Relaxed structures: amorphous SiO2/HfO2 with an oxide layer of 50% Ag and 50% C

Each slab has the added oxide between SiO2 below and HfO2 above. Learned potentials melted, quenched and relaxed it. DFT then relaxed only its middle, for up to 12 steps.

A slab (Ag4C4Hf24O106Si24), relaxed in r2SCAN:
162
Lattice="10.5 0 0 0 10.5 0 0 0 29" pbc="T T F"
O 7.008 1.477 5.022
O 7.602 4.289 5.055
O 7.91 9.407 5.108
O 3.692 1.853 5.223
O 3.615 4.779 5.323
O 8.846 6.849 5.281
O 2.352 7.379 5.398
O 5.194 10.15 5.426
O 0.074 8.82 5.631
O 2.514 9.981 5.725
Si 6.789 10.482 5.667
Si 7.038 2.917 5.792
Si 9.007 8.393 5.834
Si 7.943 5.652 5.928
Si 3.836 0.393 5.976
Si 3.943 3.288 5.977
Si 2.973 6.073 6.146
Si 1.629 8.667 6.119
O 6.534 6.389 6.24
O 5.534 3.272 6.333
O 1.665 5.462 6.897
O 8.116 2.613 6.958
O 2.869 3.189 7.207
O 4.109 6.675 7.152
O 8.678 5.124 7.292
O 6.96 10.434 7.288
O 8.649 8.45 7.432
O 0.127 3.354 7.51
O 3.984 0.674 7.582
Si 5.672 6.67 7.571
Si 1.584 4.051 7.675
O 1.655 8.47 7.745
Si 9.042 3.619 7.806
Si 7.398 9.168 8.208
O 6.181 8.06 8.267
O 5.913 5.393 8.539
Si 3.813 0.181 9.118
O 1.867 4.282 9.292
Si 1.685 8.632 9.29
O 8.83 3.576 9.378
O 3.174 9.228 9.5
O 7.846 9.645 9.69
O 2.848 1.278 9.816
O 1.355 7.147 9.799
O 0.594 9.638 9.936
O 5.194 0.059 9.97
Si 5.746 4.944 10.102
O 6.335 3.428 10.272
Si 7.904 3.134 10.616
O 4.169 4.93 10.572
Si 2.583 4.449 10.743
O 8.181 1.577 10.805
O 6.818 5.895 10.924
Si 8.021 0.007 11.056
O 9.645 6.237 11.12
Si 0.69 6.728 11.209
Si 2.674 1.447 11.426
O 2.491 3.051 11.612
Si 0.432 9.747 11.565
Si 5.087 10.246 11.591
O 1.718 5.532 11.653
Si 8.23 5.705 11.821
O 8.352 4.054 11.881
O 9.351 10.015 11.853
O 1.439 0.488 11.955
O 6.692 10.374 12.021
O 4.063 0.923 12.134
O 0.766 8.176 12.058
O 4.608 8.836 12.164
Ag 6.165 7.604 13.057
O 8.04 6.469 13.196
Ag 3.046 8.133 13.482
O 8.087 1.676 14.091
Ag 9.486 7.911 14.176
O 0.454 9.734 14.257
Ag 6.383 10.253 14.416
C 8.11 2.699 14.658
O 1.487 7.213 14.801
O 2.428 5.174 14.925
O 2.409 10.326 15.143
O 8.111 3.703 15.237
C 1.612 6.1 15.33
O 7.271 8.273 15.335
C 1.081 10.09 15.257
O 3.305 2.21 15.906
Si 3.481 0.633 16.148
O 0.424 2.794 16.134
O 4.917 10.4 16.067
Hf 2.14 3.739 16.407
O 0.886 5.717 16.376
C 6.766 7.834 16.387
O 0.575 10.242 16.413
O 6.228 6.666 16.492
O 6.771 8.588 17.483
O 3.235 0.327 17.744
O 3.543 4.798 17.669
O 8.943 0.86 17.863
Hf 10.051 2.636 17.871
O 1.248 8.031 17.936
O 9.247 4.618 17.974
O 9.275 7.997 18.001
O 4.199 7.921 18.115
Hf 5.186 5.961 18.167
Hf 10.496 6.375 18.234
Hf 5.187 9.861 18.208
O 1.268 3.777 18.346
Hf 0.023 9.755 18.334
O 6.258 4.276 18.418
O 6.051 1.151 18.493
O 0.774 1.28 18.781
Hf 7.849 4.648 19.449
Hf 2.64 7.957 19.417
Hf 7.703 0.868 19.459
Hf 2.7 4.512 19.524
O 6.672 6.471 19.48
Hf 7.859 8.053 19.481
Hf 2.544 0.872 19.581
O 1.439 6.177 19.609
O 6.606 9.576 19.736
O 8.728 2.736 19.827
O 1.423 9.62 19.805
O 3.491 2.678 19.966
O 3.977 6.12 19.957
O 9.192 6.292 19.967
O 3.928 9.792 19.958
O 9.16 9.752 19.963
O 2.682 0.979 21.635
O 7.931 0.962 21.634
O 2.682 4.473 21.628
O 7.931 4.463 21.629
O 2.681 7.981 21.632
O 7.931 7.966 21.632
O 5.211 0.97 21.828
O 10.461 0.972 21.83
O 5.211 4.47 21.824
O 10.461 4.47 21.83
O 5.211 7.973 21.826
O 10.459 7.975 21.832
Hf 4.096 2.721 22.113
Hf 9.347 2.72 22.116
Hf 4.099 6.222 22.11
Hf 9.349 6.219 22.115
Hf 4.094 9.722 22.117
Hf 9.345 9.722 22.119
Hf 1.431 0.975 23.222
Hf 6.68 0.965 23.219
Hf 1.436 4.473 23.217
Hf 6.684 4.465 23.214
Hf 1.433 7.976 23.219
Hf 6.682 7.966 23.217
O 0.286 2.725 23.646
O 2.729 2.728 23.59
O 5.535 2.719 23.641
O 7.976 2.714 23.587
O 0.291 6.224 23.641
O 2.732 6.225 23.582
O 5.538 6.219 23.638
O 7.981 6.21 23.587
O 0.284 9.727 23.648
O 2.727 9.727 23.592
O 5.534 9.718 23.645
O 7.976 9.711 23.593

A slab (Ag4C4Hf24O106Si24), relaxed in r2SCAN:
162
Lattice="10.5 0 0 0 10.5 0 0 0 30" pbc="T T F"
O 0.666 5.363 5.443
O 9.705 2.914 5.524
O 2.442 7.147 5.812
O 4.953 0.424 5.883
O 10.183 0.298 5.952
O 7.594 1.298 5.963
O 0.193 8.203 6.049
O 2.316 9.972 6.049
Si 9.18 1.547 6.301
Si 10.303 4.247 6.258
O 4.221 5.457 6.291
Si 0.956 6.766 6.266
O 5.508 2.968 6.418
O 4.506 8.368 6.511
Si 0.749 9.684 6.515
Si 6.073 1.426 6.565
O 6.653 5.391 6.556
Si 3.874 9.891 6.586
O 9.153 5.271 6.717
Si 3.725 6.947 6.748
Si 5.353 4.503 6.935
O 0.578 3.699 7.579
Si 7.882 5.614 7.561
O 9.308 1.839 7.9
O 0.909 6.389 7.865
O 6.154 0.969 8.131
O 0.769 9.697 8.148
O 3.804 10.355 8.15
O 7.91 7.113 8.212
O 3.369 6.848 8.344
O 5.13 4.514 8.556
Si 10.492 2.656 8.675
O 7.689 4.542 8.783
Si 4.909 0.551 9.1
O 1.204 1.643 9.053
Si 2.011 6.292 9.051
Si 0.988 0.086 9.475
Si 6.315 4.753 9.642
O 4.387 1.929 9.776
O 2.243 4.828 9.772
Si 7.745 7.186 9.827
O 9.877 3.353 9.99
O 6.417 6.282 10.199
O 1.531 7.247 10.272
O 5.283 10.09 10.346
O 10.152 0.066 10.41
O 2.2 10.089 10.435
O 9.065 6.475 10.455
O 7.652 8.64 10.517
O 6.133 3.709 10.839
Si 4.931 2.659 11.118
Si 2.41 4.403 11.356
Si 10.007 3.413 11.605
O 3.662 3.457 11.696
O 1.079 3.667 11.904
Si 1.626 7.042 11.884
Si 5.253 10.446 11.942
Si 10.017 0.419 11.994
O 5.591 1.539 12.097
Si 9.216 6.265 12.057
Si 7.752 8.824 12.147
Si 2.283 9.91 12.055
O 9.578 1.97 12.219
O 2.603 5.789 12.179
O 9.123 4.635 12.256
O 0.176 6.743 12.521
O 2.195 8.378 12.538
O 3.75 10.359 12.545
O 6.33 9.453 12.643
O 8.907 9.888 12.566
O 0.995 0.204 12.668
O 8.119 7.314 12.715
O 7.562 3.056 14.524
C 6.55 3.635 14.522
O 5.542 4.221 14.502
O 9.204 5.665 15.088
C 9.679 4.698 15.503
O 10.142 3.699 15.891
O 4.554 10.136 15.899
C 4.51 0.869 16.075
O 5.611 1.61 16.111
O 3.437 1.576 16.3
Ag 3.034 8.764 16.487
O 1.457 7.327 16.655
Ag 7.508 1.658 17.317
Ag 1.418 2.89 17.317
Hf 4.635 3.021 17.511
O 6.36 4.037 17.476
O 3.248 4.403 17.584
C 1.141 6.714 17.685
O 0.053 6.023 17.781
O 1.909 6.743 18.774
O 4.441 1.448 18.876
Ag 6.631 10.095 18.922
O 8.787 1.293 18.978
O 1.387 1.335 19.128
O 8.796 9.107 19.136
O 4.508 9.153 19.123
O 8.477 3.827 19.213
Hf 6.649 4.877 19.286
O 1.405 9.298 19.251
O 4.836 3.804 19.455
O 1.296 4.169 19.456
O 5.158 6.305 19.538
Hf 3.07 0.038 19.557
Hf 10.21 0.019 19.599
Hf 3.219 5.144 19.559
Hf 9.947 5.134 19.611
O 8.063 6.309 19.648
Hf 8.369 2.411 20.726
Hf 1.459 7.886 20.741
Hf 4.78 7.933 20.672
Hf 8.518 7.964 20.688
O 6.634 1.349 20.797
Hf 4.931 2.349 20.848
Hf 1.372 2.61 20.814
O 10.31 6.712 20.772
O 3.067 6.676 20.946
O 3.122 1.341 21.1
O 10.163 1.369 21.108
O 3.1 3.899 21.238
O 6.689 3.917 21.168
O 6.638 8.657 21.172
O 3.118 9.215 21.241
O 10.082 3.895 21.268
O 10.203 9.202 21.26
O 1.389 2.725 22.907
O 4.892 2.722 22.902
O 8.39 2.726 22.901
O 1.397 7.976 22.888
O 4.892 7.974 22.899
O 8.391 7.976 22.892
O 1.395 0.005 23.085
O 4.896 0.001 23.098
O 8.393 0.004 23.092
O 4.894 5.25 23.092
O 1.397 5.25 23.091
O 8.395 5.253 23.09
Hf 3.145 4.135 23.385
Hf 6.645 4.136 23.381
Hf 10.143 4.138 23.386
Hf 3.144 9.387 23.377
Hf 6.645 9.388 23.383
Hf 10.144 9.391 23.371
Hf 1.393 1.47 24.486
Hf 4.895 1.473 24.487
Hf 8.394 1.475 24.485
Hf 1.397 6.727 24.475
Hf 4.896 6.721 24.482
Hf 8.396 6.726 24.477
O 10.146 8.021 24.842
O 3.141 0.324 24.906
O 6.647 0.325 24.913
O 10.146 0.327 24.903
O 3.144 2.767 24.861
O 6.642 2.767 24.856
O 10.138 2.771 24.863
O 3.147 5.576 24.907
O 6.645 5.575 24.905
O 10.146 5.581 24.905
O 3.139 8.019 24.852
O 6.648 8.016 24.855

A slab (Ag4C4Hf24O106Si24), relaxed in r2SCAN:
162
Lattice="10.5 0 0 0 10.5 0 0 0 30" pbc="T T F"
O 9.567 7.525 5.312
O 6.724 8.22 5.291
O 1.742 6.793 5.768
O 4.538 7.1 5.812
Si 8.147 7.855 6.08
Si 5.357 8.448 6.229
Si 0.199 6.823 6.291
O 7.968 3.675 6.461
O 10.166 5.298 6.54
Si 3.17 6.574 6.54
O 4.016 9.436 6.571
O 5.403 3.307 6.741
O 6.979 1.038 6.753
O 3.407 5.007 6.792
O 7.877 6.436 6.925
O 8.493 9.266 6.862
Si 6.842 2.643 7.089
Si 8.683 5.002 7.146
O 6.141 8.973 7.586
Si 7.304 10.127 7.574
Si 4.506 4.257 7.708
O 0.11 7.643 7.693
O 3.148 7.397 7.945
Si 3.329 9.028 8.02
O 1.824 9.548 8.269
O 5.345 5.358 8.621
O 6.963 2.756 8.699
O 3.683 3.305 8.719
O 8.854 4.557 8.72
Si 0.592 8.653 8.856
O 7.638 0.006 9.101
O 9.391 1.949 9.346
O 4.172 9.455 9.336
O 10.077 9.801 9.34
Si 8.337 3.203 9.444
Si 9.045 0.428 9.783
O 0.976 7.732 10.111
Si 5.211 5.775 10.18
Si 3.365 3.551 10.309
O 4.121 6.955 10.339
O 2.01 4.46 10.412
Si 4.165 8.527 10.729
O 6.598 6.422 10.77
O 4.621 4.443 10.914
O 7.976 3.539 10.975
O 3.095 2.237 11.235
O 8.958 0.585 11.362
O 2.824 8.746 11.65
O 10.208 4.666 11.734
Si 1.424 7.87 11.658
O 5.514 8.644 11.677
Si 1.311 4.841 11.832
Si 6.745 7.574 11.933
O 8.138 8.35 12.112
O 1.683 6.366 12.216
Si 8.861 3.959 12.256
O 0.824 1.371 12.412
O 0.224 8.543 12.486
Si 2.221 2.202 12.648
Si 9.733 1.149 12.672
O 1.858 3.779 12.931
O 8.069 5.207 12.971
O 9.125 2.611 13.118
Si 9.298 8.817 13.228
O 6.462 6.704 13.349
O 9.346 10.415 13.641
C 7.126 5.632 13.805
O 3.064 1.595 13.852
Ag 4.486 8.217 14.384
O 1.857 7.854 14.624
O 9.004 8.088 14.612
O 6.895 5.118 14.868
C 1.338 6.838 14.869
O 0.814 5.828 15.078
O 6.437 9.302 15.281
Si 3.288 1.58 15.502
O 4.469 0.461 15.741
Ag 3.963 4.98 15.826
O 3.911 2.949 16.018
O 1.903 1.193 16.209
O 4.278 6.975 16.196
Hf 8.309 9.169 16.225
O 9.689 0.007 16.432
Si 5.607 10.083 16.45
Ag 6.447 6.077 16.995
O 1.901 7.553 17.287
O 6.896 0.013 17.378
O 10.212 7.877 17.407
Hf 0.406 1.064 17.572
C 0.932 8.272 17.579
O 4.853 9.197 17.619
O 7.675 7.9 17.65
O 0.739 3.303 17.948
Ag 4.346 3.175 18.144
Hf 3.921 7.475 18.082
O 1.126 9.448 18.109
O 4.56 5.689 18.636
O 9.329 1.244 18.797
C 1.242 4.049 18.825
O 1.163 5.34 18.811
Hf 9.022 7.552 19.135
O 1.565 0.91 19.291
O 8.562 5.638 19.302
Hf 6.277 9.576 19.294
O 5.12 0.728 19.389
O 5.468 7.79 19.785
O 2.704 7.854 19.844
O 8.28 9.315 19.778
O 1.892 3.573 19.866
Hf 1.639 9.558 20.232
O 4.857 3.645 20.273
O 0.222 7.897 20.277
O 7.434 2.591 20.5
Hf 8.722 0.902 20.581
Hf 5.081 5.747 20.553
Hf 1.478 6.296 20.699
Hf 5.547 1.903 20.843
Hf 8.605 4.301 20.751
Hf 1.321 1.95 20.963
O 9.988 2.662 20.962
O 6.797 0.163 21.226
O 0.059 0.11 21.257
O 2.929 0.193 21.292
O 6.869 5.201 21.322
O 10.355 5.267 21.325
O 3.25 5.553 21.319
O 1.559 1.399 22.932
O 5.071 1.4 22.929
O 8.564 1.406 22.929
O 1.567 6.649 22.924
O 5.062 6.651 22.927
O 8.563 6.654 22.924
O 1.565 4.119 23.12
O 5.064 4.121 23.117
O 8.564 4.126 23.124
O 1.562 9.371 23.122
O 5.063 9.373 23.126
O 8.563 9.376 23.12
Hf 3.314 5.237 23.407
Hf 6.813 5.24 23.407
Hf 10.315 5.238 23.407
Hf 3.313 10.485 23.412
Hf 6.813 10.492 23.414
Hf 10.313 10.491 23.413
Hf 1.563 2.652 24.515
Hf 5.064 2.654 24.511
Hf 8.563 2.653 24.516
Hf 1.562 7.899 24.51
Hf 5.062 7.9 24.513
Hf 8.562 7.904 24.509
O 3.315 1.357 24.882
O 6.817 1.359 24.889
O 10.311 1.358 24.89
O 3.314 3.799 24.937
O 6.811 3.802 24.936
O 10.314 3.801 24.939
O 3.313 6.605 24.882
O 6.812 6.608 24.881
O 10.315 6.607 24.878
O 3.31 9.047 24.941
O 6.813 9.049 24.939
O 10.311 9.049 24.937

A slab (Ag4C4Hf24O106Si24), relaxed in r2SCAN:
162
Lattice="10.5 0 0 0 10.5 0 0 0 29" pbc="T T F"
O 6.974 1.133 5.058
O 4.211 0.313 5.239
O 9.504 0.503 5.248
O 8.792 3.213 5.248
O 1.548 0.157 5.283
Si 8.408 1.641 5.647
O 10.424 8.464 5.776
Si 5.689 0.572 5.909
O 9.564 5.928 5.896
Si 0.152 10.073 5.942
Si 2.854 0.858 5.955
O 3.076 2.492 6.03
Si 8.686 4.574 6.193
O 7.142 5.053 6.175
O 6.045 9.573 6.403
Si 9.586 7.378 6.673
O 4.683 4.481 6.792
O 8.088 7.968 6.773
O 5.433 1.809 6.946
Si 4.251 2.934 7.091
Si 5.97 5.375 7.239
O 8.391 1.663 7.282
O 5.741 6.997 7.318
Si 6.633 8.383 7.316
O 2.651 0.529 7.565
O 0.504 2.255 7.62
O 0.215 10.229 7.577
O 9.149 4.119 7.687
Si 9.465 2.589 8.084
Si 1.196 0.878 8.199
O 10.138 7.206 8.207
O 3.826 2.789 8.631
O 6.43 4.784 8.675
O 6.766 9.087 8.758
O 8.036 6.646 9.497
O 9.414 2.524 9.685
Si 9.56 7.109 9.713
O 1.04 0.936 9.801
Si 6.739 5.813 9.895
O 5.559 6.958 10.007
Si 5.977 8.549 10.094
O 4.601 9.393 10.15
Si 3.845 2.715 10.243
O 9.548 8.633 10.241
Si 10.362 1.688 10.694
O 3.645 1.198 10.758
O 2.627 3.626 10.767
O 10.179 6.091 10.817
O 1.811 7.964 10.856
O 5.175 3.256 10.98
Ag 3.285 6.269 11.215
O 9.344 0.577 11.269
O 6.902 5.086 11.292
Si 4.093 10.314 11.376
O 6.741 8.728 11.512
Si 9.7 9.547 11.528
C 1.826 8.957 11.572
O 0.54 2.543 11.85
O 0.797 9.634 11.938
Si 5.841 4.178 12.128
O 2.904 9.463 12.111
Si 1.881 3.409 12.242
Si 10.417 5.616 12.372
O 1.405 4.974 12.481
O 5.139 10.348 12.591
O 4.735 5.229 12.807
O 9.002 9.02 12.824
O 9.378 4.615 13.044
Si 6.023 8.996 12.986
O 6.665 3.502 13.295
O 0.039 6.984 13.325
O 2.753 2.793 13.374
O 5.107 7.705 13.366
O 7.928 6.781 13.633
Si 9.155 7.779 13.842
Ag 6.93 1.332 14.037
Si 4.916 6.259 14.112
O 6.857 9.495 14.239
O 9.69 1.108 14.275
Hf 7.951 4.892 14.441
Ag 1.764 6.846 14.717
Ag 4.182 2.836 14.93
O 6.075 5.687 15.112
C 10.261 1.593 15.178
O 3.743 6.314 15.221
O 9.303 8.364 15.305
O 7.757 3.057 15.585
O 8.885 5.495 16.044
O 0.331 2.08 16.076
Hf 7.558 9.016 16.129
O 5.7 3.061 16.483
O 7.864 0.373 16.602
C 6.93 3.002 16.551
O 5.918 8.051 16.765
Hf 5.074 6.318 17.088
O 3.918 10.199 17.499
O 8.236 7.922 17.716
O 7.502 2.877 17.762
O 0.541 4.826 17.848
Hf 9.342 6.203 17.807
O 3.691 1.912 17.901
O 0.469 7.423 17.943
O 3.545 7.445 17.86
O 3.714 4.864 18.017
C 4.019 0.721 18.255
O 6.55 5.551 18.352
Hf 8.276 0.929 18.462
Hf 2.073 6.138 18.471
O 9.817 10.352 18.69
O 6.975 10.221 19.169
Hf 3.618 8.972 19.324
Hf 3.546 3.38 19.403
O 9.035 4.987 19.427
O 1.926 9.936 19.369
O 4.411 0.486 19.465
Hf 0.285 3.707 19.548
Hf 7.21 4.029 19.495
Hf 7.197 8.344 19.455
Hf 0.33 8.869 19.453
O 8.907 2.442 19.849
O 1.798 2.37 19.895
O 5.48 3.037 19.902
O 5.365 7.774 19.94
O 1.967 4.835 19.955
O 2.042 7.513 19.99
O 9.031 7.681 20.032
O 0.193 3.627 21.61
O 3.685 3.628 21.607
O 7.197 3.626 21.61
O 0.192 8.876 21.603
O 3.689 8.875 21.602
O 7.197 8.875 21.604
O 0.19 1.099 21.805
O 3.687 1.099 21.802
O 7.193 1.098 21.799
O 0.189 6.347 21.803
O 3.691 6.347 21.803
O 7.189 6.346 21.799
Hf 1.939 2.215 22.094
Hf 5.44 2.212 22.086
Hf 8.942 2.216 22.092
Hf 1.939 7.462 22.085
Hf 5.441 7.462 22.087
Hf 8.94 7.464 22.085
Hf 0.189 4.877 23.196
Hf 3.688 4.876 23.194
Hf 7.19 4.878 23.193
Hf 0.19 10.124 23.19
Hf 3.689 10.123 23.189
Hf 7.192 10.127 23.189
O 1.939 0.77 23.62
O 5.441 0.771 23.612
O 8.939 0.773 23.619
O 1.942 3.58 23.57
O 5.437 3.581 23.558
O 8.945 3.581 23.569
O 1.938 6.023 23.617
O 5.441 6.024 23.62
O 8.936 6.025 23.617
O 1.942 8.827 23.559
O 5.441 8.83 23.558
O 8.943 8.83 23.56

A slab (Ag4C4Hf24O106Si24), relaxed in r2SCAN:
162
Lattice="10.5 0 0 0 10.5 0 0 0 30" pbc="T T F"
O 3.003 5.303 5.473
O 2.218 7.992 5.506
O 0.328 6.162 5.706
O 0.389 10.054 5.743
O 3.007 0.001 6.036
O 3.948 2.685 6.027
Si 1.937 6.441 6.011
O 8.006 0.011 6.164
O 9.13 8.247 6.232
Si 4.059 4.326 6.319
O 5.602 4.932 6.253
Si 1.809 9.397 6.268
O 8.254 5.712 6.471
Si 9.46 9.825 6.527
Si 9.542 6.713 6.584
Si 3.913 1.186 6.745
O 5.473 0.71 6.901
Si 6.841 5.403 7.25
Si 6.946 0.243 7.407
O 2.064 6.485 7.636
O 3.537 4.511 7.8
O 1.465 8.93 7.831
O 9.767 10.467 8.017
O 6.519 6.773 8.074
O 10.076 6.903 8.111
O 3.166 1.264 8.191
O 7.048 4.171 8.306
O 6.835 9.361 8.277
O 7.665 1.368 8.358
Si 1.074 7.456 8.471
Si 9.141 1.09 9.033
Si 6.793 7.977 9.133
O 10.055 2.446 9.269
Si 3.45 4.204 9.345
Si 3.03 0.555 9.626
O 2.073 3.398 9.61
O 4.839 3.439 9.614
Si 6.386 3.841 9.748
O 3.592 9.535 9.657
O 1.163 7.295 10.066
O 8.088 7.744 10.096
Si 0.568 3.322 10.22
O 3.488 5.558 10.208
O 5.606 8.06 10.223
O 1.566 0.534 10.354
O 8.954 0.383 10.466
O 0.062 4.845 10.468
O 3.98 1.396 10.62
O 6.493 5.213 10.603
O 7.038 2.672 10.674
Si 4.381 8.833 10.897
Si 0.591 6.224 11.175
O 0.721 2.602 11.674
Si 3.412 6.161 11.706
Si 8.379 7.638 11.706
O 3.488 7.763 11.682
Si 1.27 1.088 11.877
O 9.838 6.931 11.916
O 4.783 9.925 12.034
Si 8.928 0.176 12.067
Si 4.213 0.942 12.148
Si 6.335 5.41 12.204
O 1.859 5.869 12.169
Si 6.844 2.467 12.29
O 8.413 9.152 12.328
O 4.726 5.613 12.537
O 7.266 6.72 12.503
O 0.018 0.273 12.55
O 7.994 1.375 12.698
O 5.376 1.887 12.742
O 2.663 0.988 12.754
O 6.874 4.007 12.895
Ag 0.639 9.626 14.674
O 5.335 7.721 14.97
O 8.97 10.07 15.046
O 2.601 9.226 15.644
O 4.903 3.128 15.655
Ag 9.199 5.63 15.728
C 4.848 6.961 15.689
C 6.033 3.322 15.846
Ag 8.11 8.204 15.765
Ag 1.524 7.368 15.885
O 7.173 3.508 15.992
C 9.036 0.317 16.108
O 4.249 6.192 16.338
O 0.676 5.61 16.509
O 10.182 0.578 16.612
O 7.932 0.739 16.602
O 7.362 6.427 16.593
C 2.719 9.868 16.755
O 3.803 0.021 16.947
O 1.809 9.828 17.664
O 5.78 2.219 18.41
O 2.436 4.673 18.411
O 9.185 4.91 18.447
O 9.491 7.396 18.403
O 9.356 2.235 18.516
O 5.777 4.901 18.45
Hf 0.567 5.871 18.459
Hf 7.497 6.141 18.53
O 2.333 7.226 18.466
O 5.586 7.407 18.476
Hf 7.587 1.129 18.614
O 2.306 1.795 18.602
Hf 0.418 0.848 18.72
Hf 4.249 0.911 18.799
Hf 4.018 5.921 18.816
O 6.127 10.269 19.048
O 8.949 10.23 19.066
O 3.825 9.756 19.869
Hf 2.291 3.365 19.975
Hf 5.839 3.562 20.03
Hf 9.275 3.585 20.021
Hf 2.237 8.499 19.989
Hf 9.458 8.534 19.981
Hf 5.628 8.593 19.992
O 0.697 9.79 19.99
O 0.583 4.536 20.1
O 4.05 4.568 20.329
O 7.514 4.697 20.279
O 7.538 7.622 20.293
O 7.527 2.096 20.446
O 0.521 2.02 20.462
O 4.103 2.043 20.482
O 0.576 7.256 20.479
O 4.002 7.257 20.49
O 2.293 3.211 22.142
O 5.79 3.211 22.139
O 9.291 3.213 22.139
O 2.293 8.459 22.126
O 5.796 8.462 22.125
O 9.3 8.459 22.123
O 2.294 0.684 22.33
O 5.793 0.685 22.333
O 9.296 0.685 22.327
O 2.296 5.929 22.325
O 5.794 5.932 22.317
O 9.295 5.931 22.323
Hf 0.544 1.8 22.621
Hf 4.043 1.801 22.625
Hf 7.545 1.801 22.622
Hf 0.546 7.046 22.605
Hf 4.045 7.048 22.604
Hf 7.545 7.049 22.603
Hf 2.295 4.464 23.724
Hf 5.794 4.467 23.719
Hf 9.293 4.465 23.721
Hf 2.294 9.707 23.713
Hf 5.795 9.71 23.715
Hf 9.296 9.708 23.711
O 0.544 0.353 24.143
O 4.041 0.356 24.148
O 7.547 0.357 24.143
O 0.54 3.166 24.096
O 4.046 3.169 24.099
O 7.542 3.171 24.095
O 0.545 5.609 24.139
O 4.046 5.613 24.139
O 7.542 5.615 24.137
O 0.544 8.41 24.081
O 4.048 8.416 24.077
O 7.547 8.416 24.077

A slab (Ag4C4Hf24O106Si24), relaxed in r2SCAN:
162
Lattice="10.5 0 0 0 10.5 0 0 0 29" pbc="T T F"
O 2.867 2.865 5.145
O 5.545 3.432 5.112
O 0.218 3.483 5.107
O 0.972 0.906 5.243
O 7.656 1.917 5.18
O 0.403 8.743 5.3
O 8.999 10.304 5.3
O 10.279 6.094 5.418
O 8.203 4.44 5.516
Si 1.363 2.436 5.634
Si 7.058 3.302 5.728
O 2.228 7.192 5.83
Si 0.024 10.211 5.822
Si 9.795 4.607 5.867
Si 7.805 0.562 6.045
Si 4.264 2.882 5.991
Si 0.621 7.326 6.04
O 6.435 10.212 6.041
O 4.045 9.175 6.29
O 4.459 1.349 6.52
Si 3.308 7.849 6.839
Si 5.028 10.358 6.823
O 4.31 6.599 7.129
O 4.238 3.925 7.248
O 1.403 2.57 7.255
O 6.815 3.069 7.299
O 10.083 4.404 7.479
O 0.079 10.281 7.459
O 8.265 0.832 7.59
O 0.199 7.421 7.625
O 2.075 5.135 7.66
Si 3.682 5.298 7.882
Si 1.043 3.939 8.055
O 2.537 8.238 8.227
O 5.268 10.115 8.402
Si 9.358 0.05 8.511
Si 6.424 3.208 8.814
O 8.596 9.162 8.903
Si 1.141 7.755 8.958
O 6.467 4.795 9.14
O 5.039 2.51 9.305
O 3.909 5.584 9.466
O 1.188 3.542 9.568
O 7.543 2.513 9.746
O 9.767 0.967 9.784
O 0.592 9.059 9.806
Si 5.208 9.623 9.926
O 7.839 6.826 9.951
O 4.426 8.218 10.044
O 1.258 6.641 10.146
Si 8.009 8.417 10.198
Si 6.98 5.561 10.463
Si 4.306 6.688 10.589
O 6.655 9.24 10.592
O 4.567 0.35 10.789
Si 4.644 1.993 10.796
Si 1.734 3.368 11.068
O 3.222 2.671 11.184
O 5.723 6.221 11.244
Si 7.438 2.818 11.334
Si 9.992 1.327 11.364
O 9.055 8.484 11.421
Si 0.088 9.02 11.355
O 7.655 4.449 11.456
O 0.656 2.364 11.706
O 5.898 2.432 11.777
O 1.639 4.769 11.789
O 3.309 6.753 11.826
Si 1.694 6.423 11.894
O 8.601 1.922 12.002
O 0.018 10.466 12.05
O 1.071 8.075 12.185
Ag 5.015 8.638 12.981
O 1.492 6.326 13.616
O 7.184 7.88 13.638
C 7.893 6.966 13.74
O 8.573 6.04 13.827
O 3.189 9.28 13.873
O 3.365 1.74 14.408
Hf 1.679 8.153 14.383
C 2.374 2.339 14.514
O 1.393 2.957 14.586
O 10.407 9.103 14.748
O 4.57 4.144 15.335
O 6.78 3.463 15.537
C 5.674 3.79 15.452
C 9.389 9.215 15.538
Ag 4.358 9.525 15.624
Ag 0.697 5.475 15.654
O 8.975 10.371 15.883
O 2.462 7.524 16.04
O 8.808 8.149 15.973
Ag 8.952 3.925 17.391
O 5.199 9.694 17.529
O 10.233 2.092 17.68
O 2.397 2.228 17.75
O 2.118 5.467 17.653
O 9.954 5.974 17.657
O 4.875 2.378 17.836
O 4.649 5.723 17.794
Hf 3.212 7.244 17.85
O 10.42 9.221 17.842
Hf 9.132 0.47 17.92
O 2.72 9.309 18.019
Hf 8.993 7.706 18.069
Hf 3.424 3.953 18.184
Hf 3.655 0.617 18.254
O 7.493 1.413 18.376
O 7.092 7.194 18.529
O 8.009 9.428 18.802
O 7.138 4.212 18.875
Hf 6.103 9.15 19.2
Hf 0.905 2.271 19.3
Hf 6.222 2.483 19.299
Hf 0.727 5.611 19.286
Hf 5.98 5.754 19.312
O 1.973 7.344 19.409
Hf 1.17 9.296 19.39
O 2.091 3.978 19.642
O 2.212 0.597 19.681
O 4.802 7.585 19.714
O 5.027 0.471 19.772
O 10.154 0.502 19.762
O 4.721 4.05 19.824
O 10.095 3.972 19.812
O 9.981 7.431 19.814
O 0.755 2.256 21.445
O 6.004 2.255 21.443
O 0.757 5.756 21.446
O 6.007 5.757 21.445
O 0.756 9.255 21.444
O 6.006 9.255 21.445
O 3.478 2.253 21.639
O 8.728 2.253 21.638
O 3.477 5.752 21.64
O 8.729 5.752 21.64
O 3.478 9.251 21.64
O 8.728 9.252 21.64
Hf 4.591 0.502 21.927
Hf 9.842 0.502 21.927
Hf 4.591 4.002 21.928
Hf 9.843 4.002 21.928
Hf 4.593 7.502 21.929
Hf 9.842 7.503 21.928
Hf 2.006 2.251 23.028
Hf 7.255 2.251 23.028
Hf 2.006 5.751 23.031
Hf 7.256 5.751 23.03
Hf 2.006 9.249 23.03
Hf 7.256 9.25 23.028
O 0.71 0.504 23.401
O 5.959 0.506 23.401
O 0.71 4.005 23.402
O 5.96 4.005 23.4
O 0.709 7.506 23.404
O 5.959 7.505 23.404
O 3.151 0.5 23.451
O 8.401 0.5 23.451
O 3.152 4.001 23.454
O 8.402 4.001 23.453
O 3.151 7.498 23.453
O 8.401 7.5 23.452
